Relaxed structures from a DFT study of an O vacancy near the interface of amorphous Al2O3 on β-Ga2O3(-201)

They can include metastable forms and reference structures, such as a clean host or a free molecule. Learned potentials proposed many of the starting structures, and made any amorphous part.

A periodic cell (Al96Ga120O323), relaxed in HSE06:
539
Lattice="10.9108 10.5813 0 -10.2616 10.5813 0 0 0 25.3893" pbc="T T T"
Al 0.455 9.924 0.046
Al 0.787 20.516 0.026
Ga -4.619 8.682 0.116
Ga 5.966 8.685 0.117
Ga 3.674 6.661 0.223
Ga 3.995 17.236 0.217
Ga -0.71 2.253 0.351
Ga 1.686 4.238 0.44
Ga -2.436 10.723 0.416
Ga 8.157 10.725 0.422
Ga -0.386 12.815 0.377
Ga 2.005 14.814 0.432
O 3.372 4.857 0.822
O -5.143 6.941 0.77
O 5.446 6.944 0.778
O 3.692 15.435 0.816
O -2.986 9.076 1.028
O 7.605 9.076 1.027
O 0.989 2.669 1.077
O 0.394 5.513 1.069
O -5.822 9.95 1.108
O 4.757 9.955 1.103
O 1.308 13.252 1.079
O 0.722 16.09 1.081
O -2.198 6.127 1.166
O -0.677 11.041 1.18
O 9.919 11.046 1.173
O -6.373 12.488 1.242
O 4.212 12.495 1.245
O -4.059 14.596 1.178
O 6.535 14.595 1.156
O -1.869 16.713 1.181
O 2.609 7.696 1.292
O -0.108 8.487 1.315
O -8.739 10.424 1.319
O 1.83 10.435 1.336
O -3.597 12.01 1.282
O 6.979 12.014 1.261
O 2.936 18.268 1.296
O 0.227 19.071 1.317
O -1.764 3.38 1.422
O -1.474 13.975 1.376
Ga -4.132 5.886 2.007
Ga -3.803 16.46 2.014
Ga -5.91 14.345 2.078
Ga 4.657 14.337 2.076
Ga 1.032 7.204 2.249
Ga -1.893 8.038 2.185
Ga -7.371 9.275 2.162
Ga 3.204 9.289 2.159
Ga -8.185 12.183 2.23
Ga 1.36 17.764 2.249
Ga -1.575 18.593 2.178
Ga 2.356 12.2 2.279
Ga -5.189 11.374 2.415
Ga 5.385 11.38 2.411
Ga -1.206 4.947 2.475
Ga -2.956 13.458 2.51
Ga 7.595 13.48 2.475
Ga -0.868 15.484 2.498
Ga 0.579 20.687 2.625
Ga 0.247 10.161 2.662
O 4.935 5.316 3.122
O -3.471 7.366 3.141
O 7.112 7.363 3.148
O 5.258 15.894 3.109
O 2.764 3.215 3.156
O 3.083 13.802 3.164
O -0.696 6.715 3.263
O -6.947 10.968 3.299
O 3.637 10.972 3.298
O -4.75 13.102 3.34
O 5.832 13.107 3.335
O -0.366 17.286 3.264
O -2.919 4.635 3.361
O 2.069 6.036 3.431
O -6.299 8.185 3.423
O 4.28 8.194 3.42
O 1.472 8.839 3.409
O 9.251 9.447 3.447
O -2.592 15.212 3.369
O 2.39 16.609 3.437
O 1.806 19.414 3.413
O 0.62 1.078 3.479
O -1.34 9.46 3.453
O -4.13 10.262 3.52
O 6.449 10.258 3.507
O 0.926 11.691 3.52
O -0.064 3.93 3.573
O 8.647 12.346 3.604
O -1.886 12.372 3.649
O 0.235 14.458 3.61
Ga 3.782 6.5 3.948
Ga 4.105 17.071 3.948
Ga -4.596 8.54 4.007
Ga 5.982 8.538 4.004
Ga -0.58 2.266 4.147
Ga 1.66 4.361 4.064
Ga -2.462 10.718 4.144
Ga 1.945 14.932 4.053
Ga 8.114 10.681 4.151
Ga -0.222 12.824 4.522
Ga -0.827 6.874 5.131
Ga 3.535 11.09 5.15
Ga -0.5 17.469 5.124
Ga -3.021 4.763 5.206
Ga 1.391 8.939 5.243
Ga -7.071 11.099 5.153
Ga -4.89 13.222 5.188
Ga 5.711 13.224 5.19
Ga -2.686 15.333 5.212
Ga 1.707 19.538 5.25
O -1.319 5.204 5.729
O 0.853 7.27 5.741
O 3.07 9.428 5.749
O -5.373 11.538 5.723
O 5.229 11.537 5.715
O -0.983 15.789 5.731
O 1.177 17.863 5.747
O -7.518 9.431 5.751
O -3.188 13.648 5.759
O 7.403 13.662 5.753
O 1.504 4.484 5.933
O 3.678 6.599 5.863
O -4.721 8.702 5.898
O 5.869 8.698 5.894
O 4.566 14.42 5.949
O 1.824 15.075 5.937
O 3.999 17.183 5.864
O -0.711 2.388 5.998
O -4.167 5.953 5.957
O -1.975 8.041 5.954
O 0.208 10.138 5.991
O -2.585 10.838 6.002
O 8.015 10.833 5.995
O -8.196 12.29 5.974
O 2.42 12.293 5.973
O -6.028 14.412 5.958
O -3.831 16.521 5.966
O -1.642 18.628 5.962
O 0.537 20.745 5.994
Ga 4.858 5.379 6.944
Ga -6.485 8.348 6.938
Ga 4.105 8.346 6.936
Ga 0.831 11.717 6.935
Ga 5.187 15.962 6.946
Ga 0.503 1.136 6.988
Ga 2.677 3.251 6.974
Ga -0.296 4.143 6.988
Ga 1.905 6.229 6.956
Ga -3.531 7.481 6.961
Ga 7.058 7.484 6.957
Ga -1.36 9.574 6.971
Ga 9.234 9.591 6.987
Ga -4.348 10.46 6.967
Ga 6.26 10.479 6.973
Ga -2.239 12.581 7.044
Ga 8.432 12.609 7.015
Ga 3.021 13.84 6.96
Ga 0.06 14.796 7.001
Ga 2.247 16.829 6.95
O 2.525 7.787 7.944
O 1.196 13.485 7.948
O -1.522 14.146 7.924
O 0.917 2.906 7.997
O -1.857 3.576 8.009
O 3.111 5.027 7.991
O 0.349 5.665 7.998
O -5.308 7.125 7.978
O 5.282 7.122 7.976
O -3.127 9.232 7.989
O 7.459 9.226 7.992
O -5.88 9.888 7.978
O 4.71 9.895 7.966
O -0.946 11.412 7.959
O 9.638 11.363 8.008
O -3.752 12.01 8.026
O 6.867 12.028 7.999
O 3.431 15.606 7.986
O 0.69 16.27 8.019
O 2.855 18.369 7.954
O -2.498 6.423 8.221
O -0.32 8.531 8.22
O -8.72 10.647 8.223
O 1.858 10.657 8.199
O -6.549 12.771 8.216
O 4.043 12.778 8.21
O -4.354 14.886 8.21
O 6.221 14.9 8.218
O -2.161 16.992 8.213
O 0.012 19.114 8.226
Ga 3.558 11.089 8.748
Ga -3.007 4.761 8.806
Ga -0.805 6.852 8.79
Ga 1.382 8.97 8.758
Ga -7.025 11.085 8.766
Ga -4.88 13.233 8.804
Ga 5.728 13.226 8.788
Ga -2.671 15.331 8.79
Ga -0.484 17.448 8.803
Ga 1.71 19.546 8.776
Ga 5.18 7.247 9.844
Ga -5.411 7.252 9.846
Ga -1.059 11.498 9.842
Ga 1.112 13.623 9.833
Ga 0.794 3.043 9.858
Ga 2.985 5.151 9.861
Ga -3.235 9.364 9.854
Ga 7.354 9.362 9.857
Ga 9.524 11.491 9.865
Ga 3.309 15.733 9.857
O 0.311 1.357 10.405
O 2.495 3.469 10.404
O 4.681 5.579 10.424
O -3.72 7.685 10.417
O 6.872 7.68 10.413
O -1.539 9.816 10.389
O 9.043 9.807 10.414
O 0.638 11.936 10.378
O 2.81 14.046 10.38
O 5 16.166 10.427
O -0.364 4.236 10.638
O -6.573 8.434 10.628
O 4.018 8.43 10.623
O 1.266 9.089 10.62
O -4.393 10.566 10.62
O 6.194 10.567 10.616
O -7.134 11.214 10.626
O 3.45 11.211 10.611
O -2.22 12.694 10.616
O 8.367 12.689 10.64
O -0.045 14.816 10.614
O 1.587 19.668 10.635
O -3.109 4.891 10.673
O 1.836 6.335 10.671
O -0.91 6.992 10.656
O -4.966 13.35 10.662
O 5.621 13.348 10.652
O -2.777 15.465 10.657
O 2.16 16.916 10.673
O -0.586 17.572 10.664
Ga -5.942 9.983 11.629
Ga 4.645 9.981 11.621
Ga -8.906 10.862 11.629
Ga 1.682 10.86 11.614
Ga -3.776 12.107 11.644
Ga 6.807 12.108 11.647
Ga -1.918 3.656 11.658
Ga 0.261 5.767 11.686
Ga -2.694 6.634 11.71
Ga 2.461 7.873 11.66
Ga -0.498 8.739 11.654
Ga -6.729 12.993 11.67
Ga 3.857 12.991 11.651
Ga -1.592 14.236 11.651
Ga -4.561 15.11 11.709
Ga 6.025 15.112 11.71
Ga 0.587 16.343 11.681
Ga -2.367 17.214 11.708
Ga 2.783 18.454 11.668
Ga -0.174 19.32 11.672
O -2.063 8.19 12.644
O 0.117 10.297 12.603
O -8.281 12.396 12.631
O 2.304 12.395 12.613
O 4.442 14.545 12.645
O 0.441 20.877 12.621
O -4.266 6.075 12.694
O -7.711 9.613 12.67
O 2.876 9.612 12.661
O -5.53 11.756 12.717
O 5.053 11.756 12.71
O -3.328 13.881 12.731
O 7.252 13.884 12.737
O -6.136 14.546 12.659
O -3.937 16.652 12.688
O -1.739 18.762 12.657
O -0.874 2.584 12.836
O -1.466 5.426 12.771
O 0.684 7.545 12.782
O -4.903 8.915 12.838
O 5.685 8.913 12.832
O -2.737 11.032 12.833
O 7.844 11.031 12.84
O -0.546 13.16 12.821
O 1.621 15.258 12.849
O -1.139 15.998 12.765
O 1.009 18.123 12.788
O 1.298 4.682 12.857
O 3.467 6.847 12.951
O 3.788 17.427 12.956
Ga -1.041 11.484 13.347
Ga 0.82 3.005 13.393
Ga -3.22 9.359 13.416
Ga 7.366 9.356 13.417
Ga 9.541 11.487 13.351
Ga 1.146 13.58 13.385
Ga 2.966 5.154 13.459
Ga -5.425 7.275 13.468
Ga 5.165 7.273 13.462
Ga 3.287 15.732 13.454
Al -7.793 9.735 14.439
Al 2.794 9.733 14.431
Al -5.592 11.792 14.522
Al 4.993 11.791 14.517
Al -3.369 13.962 14.534
Al 7.214 13.963 14.537
Al -1.442 5.499 14.595
Al 0.561 7.648 14.599
Al -1.115 16.078 14.592
Al 0.887 18.229 14.604
O -6.136 10.154 14.939
O 4.45 10.152 14.933
O -3.962 12.341 14.994
O 6.621 12.341 14.995
O -2.037 3.88 15.069
O 0.192 5.981 15.114
O -8.964 10.828 15.145
O 1.622 10.826 15.138
O -1.709 14.458 15.064
O 0.518 16.56 15.113
O 0.739 2.908 15.218
O 2.162 8.241 15.156
O -1.173 11.562 15.181
O 9.412 11.563 15.186
O 1.062 13.484 15.21
O -4.588 15.111 15.209
O 5.995 15.112 15.211
O 2.487 18.824 15.162
O 2.881 5.043 15.265
O -2.567 6.68 15.315
O -5.239 7.376 15.312
O 5.35 7.374 15.306
O -3.318 9.495 15.255
O 7.268 9.493 15.257
O 3.203 15.619 15.261
O -2.24 17.257 15.313
O -0.6 8.76 15.4
O -6.732 12.89 15.363
O 3.852 12.889 15.359
O -0.275 19.342 15.404
Al -4.144 6.071 15.918
Al -3.818 16.651 15.916
Al -8.406 12.293 16.011
Al 2.18 12.289 16.005
Al -2.952 11.261 16.115
Al 7.632 11.261 16.117
Al -6.197 14.48 16.107
Al 4.387 14.478 16.106
Al -0.94 2.736 16.21
Al -5.019 9.058 16.167
Al 5.568 9.056 16.164
Al -0.086 10.359 16.173
Al 10.501 10.361 16.175
Al -0.614 13.316 16.207
Al -2.125 8.299 16.43
Al 8.46 8.299 16.43
Al 1.694 15.747 16.449
Al 1.369 5.165 16.451
Al 2.336 8.32 16.962
Al 2.662 18.903 16.967
O 0.11 1.378 17.122
O -4.621 10.712 17.055
O 5.963 10.71 17.053
O 0.435 11.957 17.118
O -2.288 12.849 17.05
O 8.296 12.851 17.051
O -0.093 4.176 17.184
O -1.867 10.213 17.237
O 8.717 10.213 17.239
O 0.235 14.754 17.18
O 1.504 6.793 17.345
O -3.832 8.087 17.34
O 6.753 8.084 17.339
O 3.949 9.048 17.251
O -6.637 9.051 17.256
O 1.828 17.375 17.344
O 2.666 4.192 17.435
O -3.656 5.254 17.392
O 1.039 9.466 17.45
O 2.991 14.775 17.433
O -3.331 15.835 17.391
O -7.658 11.615 17.548
O 2.927 11.613 17.543
O 1.362 20.048 17.453
O -1.276 7.196 17.707
O -5.163 14.105 17.669
O 5.422 14.103 17.669
O -0.952 17.777 17.707
Al -6.169 10.722 17.916
Al 4.415 10.718 17.912
Al -3.283 13.987 18.08
Al 7.301 13.987 18.081
Al -9.186 11.013 18.287
Al 1.4 11.013 18.286
Al -2.379 5.948 18.361
Al -2.055 16.529 18.361
Al 3.82 4.12 18.733
Al 0.329 7.419 18.695
Al 4.143 14.702 18.732
Al 0.652 18 18.694
Al -2.471 11.114 18.825
Al 8.115 11.112 18.826
Al -0.367 4.107 18.915
Al -0.042 14.687 18.912
O -2.119 4.258 18.97
O -1.793 14.839 18.966
Al -3.957 8.27 19.114
Al 6.627 8.269 19.114
O -3.634 12.498 19.163
O 6.95 12.495 19.16
O 0.114 5.746 19.559
O 2.106 7.905 19.627
O 0.441 16.326 19.556
O 2.431 18.489 19.625
O 4.175 5.563 19.674
O -3.107 6.804 19.721
O -5.662 8.343 19.712
O 4.922 8.341 19.712
O -3.039 9.63 19.709
O 7.546 9.627 19.709
O -5.892 11.025 19.665
O 4.69 11.021 19.66
O 4.498 16.146 19.671
O -2.782 17.385 19.722
O 0.459 2.876 19.861
O -0.281 8.585 19.924
O -1.125 11.266 19.898
O 9.461 11.265 19.898
O 0.782 13.456 19.859
O 0.042 19.165 19.924
O -9.102 10.758 19.956
O 1.484 10.758 19.954
O -6.776 13.522 20.004
O 3.805 13.52 20
Al 3.609 7.177 20.124
Al 3.934 17.761 20.121
Al -5.041 12.65 20.285
Al 5.539 12.645 20.276
Al 1.935 3.066 20.821
Al 1.231 9.107 20.845
Al -6.172 9.714 20.795
Al 4.411 9.713 20.795
Al 2.257 13.645 20.821
Al 1.556 19.688 20.844
Al -0.066 1.274 20.908
Al -1.526 9.603 20.871
Al 9.058 9.602 20.871
Al 0.258 11.855 20.91
O -4.45 14.298 20.982
O 6.128 14.297 20.971
Al 0.321 5.815 21.309
Al 5.35 15.878 21.346
Al 0.645 16.396 21.306
Al 5.027 5.295 21.35
Al -2.601 6.491 21.395
Al -2.277 17.074 21.397
O 1.663 4.655 21.671
O 1.985 15.236 21.668
O -1.351 5.23 21.837
O -6.494 6.864 21.803
O 4.091 6.861 21.806
O -7.672 9.426 21.764
O 2.913 9.425 21.766
O -1.027 15.814 21.832
O -1.94 8.025 21.921
O 0.013 10.237 21.921
O -1.615 18.608 21.925
O 0.336 20.819 21.92
O 1.564 1.825 21.957
O 0.902 7.313 22.006
O -4.853 12.056 21.981
O 5.728 12.051 21.971
O 1.886 12.405 21.958
O 1.225 17.893 22.005
O -4.18 6.238 22.075
O 6.406 6.241 22.077
O -5.047 9.322 22.086
O 5.539 9.319 22.084
O -1.097 2.204 22.244
O -0.771 12.786 22.247
O -2.44 10.534 22.332
O 8.142 10.536 22.331
O 4.289 4.405 22.775
Al -5.104 7.646 22.823
Al 5.481 7.646 22.825
Al -4.1 10.647 22.754
Al 6.481 10.646 22.753
Al -4.647 13.715 22.776
Al 5.925 13.71 22.761
O 4.608 14.988 22.767
Al -1.703 3.729 22.904
Al -1.368 14.316 22.91
Al 2.646 4.758 23.171
Al -0.998 11.223 23.225
Al 9.585 11.222 23.218
Al 2.966 15.336 23.168
O -3.401 3.688 23.491
O -3.064 14.281 23.506
Al -7.483 9.409 23.555
Al 3.099 9.407 23.558
Al 1.732 1.719 23.679
Al 0.974 7.367 23.737
Al -1.962 8.295 23.667
Al 2.049 12.296 23.682
Al 1.297 17.947 23.735
Al -1.637 18.875 23.672
O -3.671 7.969 23.984
O 6.914 7.97 23.986
O -7.209 11.113 24.101
O 3.369 11.11 24.103
O 2.378 13.985 24.146
O 2.053 3.407 24.15
O 2.192 6.13 24.217
O -0.726 7.038 24.239
O -6.32 8.159 24.185
O 4.265 8.158 24.187
O 2.517 16.711 24.214
O 1.525 8.945 24.271
O -0.401 17.625 24.251
O 1.852 19.528 24.263
O 0.236 1.024 24.361
O -0.848 4.146 24.414
O -1.173 9.721 24.408
O 9.416 9.725 24.405
O 0.557 11.6 24.369
O -4.975 12.996 24.422
O 5.59 12.992 24.405
O -0.505 14.747 24.404
O -4.394 10.496 24.507
O 6.186 10.496 24.504
O -2.001 12.244 24.686
O 8.584 12.248 24.684
Al -5.771 11.554 25.145
Al 4.803 11.551 25.149
Al 7.137 13.448 25.146
Al -3.425 13.464 25.169
Al -1.006 5.657 25.299
Al -0.682 16.239 25.311
